Relaxed point defects in Ba4Nb14O23 (Cmmm)

Each is one defect in a periodic cell, named by the atoms that it adds and removes. Nearby atoms may have rearranged, and its site needn't be the most stable one. Unless it was free, the lattice is the bulk crystal's, which may come from another functional.

One interstitial P atom (Ba12Nb42O69P), relaxed in r2SCAN with the lattice free:
124
Lattice="-6.2642 -10.4768 0 0 20.9537 0 0 0 -12.5101" pbc="T T T"
O -4.186 -6.347 -12.5
Ba -4.148 -2.192 -12.482
O -2.19 0 -12.492
O 0 2.115 -12.493
Ba -4.148 2.191 -12.482
O -2.079 4.129 -12.5
O -4.186 6.347 -12.5
O 0 6.37 -12.507
Ba -2.117 8.285 -12.482
O -4.075 10.476 -12.492
O 0 10.476 -12.472
Ba -2.117 12.668 -12.482
O 0 14.583 -12.507
O -2.079 16.823 -12.5
O 0 18.837 -12.493
Nb 0 0 -12.294
Nb 0 10.476 -10.508
Nb -4.288 -6.262 -10.421
O -4.172 -4.173 -10.418
O -2.121 -2.092 -10.41
O -4.259 0 -10.41
Nb -2.077 0 -10.424
O -2.121 2.091 -10.41
Nb 0 2.051 -10.409
O -4.172 4.172 -10.418
Nb -1.977 4.215 -10.421
Nb 0 6.23 -10.42
Nb -4.288 6.261 -10.421
O -2.093 6.304 -10.418
O -4.144 8.385 -10.41
O 0 8.484 -10.402
Nb -4.188 10.476 -10.424
O -2.006 10.476 -10.41
O 0 12.469 -10.402
O -4.144 12.568 -10.41
O -2.093 14.649 -10.418
Nb 0 14.722 -10.42
Nb -1.977 16.738 -10.421
Nb 0 18.902 -10.409
Ba -4.136 -2.155 -8.359
Ba -4.136 2.154 -8.359
Ba -2.129 8.322 -8.359
Ba -2.129 12.631 -8.359
O -4.188 -6.36 -8.345
O -2.133 0 -8.342
Nb 0 0 -8.346
O 0 2.09 -8.343
O -2.076 4.117 -8.345
Nb 0 4.266 -8.345
O -4.188 6.359 -8.345
O 0 6.362 -8.343
O -4.132 10.476 -8.342
O 0 10.476 -8.303
O 0 14.591 -8.343
Nb 0 16.687 -8.345
O -2.076 16.836 -8.345
O 0 18.862 -8.343
Nb -4.288 -6.263 -6.27
O -4.172 -4.173 -6.273
O -2.122 -2.091 -6.277
O -4.258 0 -6.257
Nb -2.079 0 -6.26
O -2.122 2.09 -6.277
Nb 0 2.052 -6.277
O -4.172 4.173 -6.273
Nb -1.977 4.214 -6.27
Nb 0 6.229 -6.266
Nb -4.288 6.262 -6.27
O -2.093 6.303 -6.273
O -4.143 8.386 -6.277
Nb -4.186 10.476 -6.26
O -2.006 10.476 -6.257
Nb 0 10.476 -6.345
O -4.143 12.567 -6.277
O -2.093 14.649 -6.273
Nb 0 14.724 -6.266
Nb -1.977 16.739 -6.27
Nb 0 18.901 -6.277
O 0 8.484 -6.24
O 0 12.469 -6.24
Nb 0 0 -4.382
O -4.186 -6.347 -4.191
Ba -4.151 -2.194 -4.235
O -2.197 0 -4.197
O 0 2.116 -4.194
Ba -4.151 2.193 -4.235
O -2.078 4.13 -4.191
Nb 0 4.277 -4.162
O -4.186 6.346 -4.191
O 0 6.369 -4.179
Ba -2.114 8.283 -4.235
O -4.068 10.476 -4.197
Ba -2.114 12.67 -4.235
O 0 14.584 -4.179
Nb 0 16.676 -4.162
O -2.078 16.823 -4.191
O 0 18.837 -4.194
O 0 10.476 -4.131
Nb 0 10.476 -2.169
Nb -4.259 -6.27 -2.091
O -4.187 -4.166 -2.09
O -2.173 -2.106 -2.093
O -4.285 0 -2.066
Nb -2.279 0 -2.095
P 0 0 -2.082
O -2.173 2.105 -2.093
Nb 0 2.297 -2.09
O -4.187 4.165 -2.09
Nb -2.006 4.206 -2.091
Nb 0 6.241 -2.087
Nb -4.259 6.27 -2.091
O -2.077 6.311 -2.09
O -4.092 8.371 -2.093
O 0 8.485 -2.067
Nb -3.986 10.476 -2.095
O -1.98 10.476 -2.066
O 0 12.468 -2.067
O -4.092 12.582 -2.093
O -2.077 14.642 -2.09
Nb 0 14.712 -2.087
Nb -2.006 16.746 -2.091
Nb 0 18.656 -2.09
Nb 0 4.276 -0.017
Nb 0 16.677 -0.017
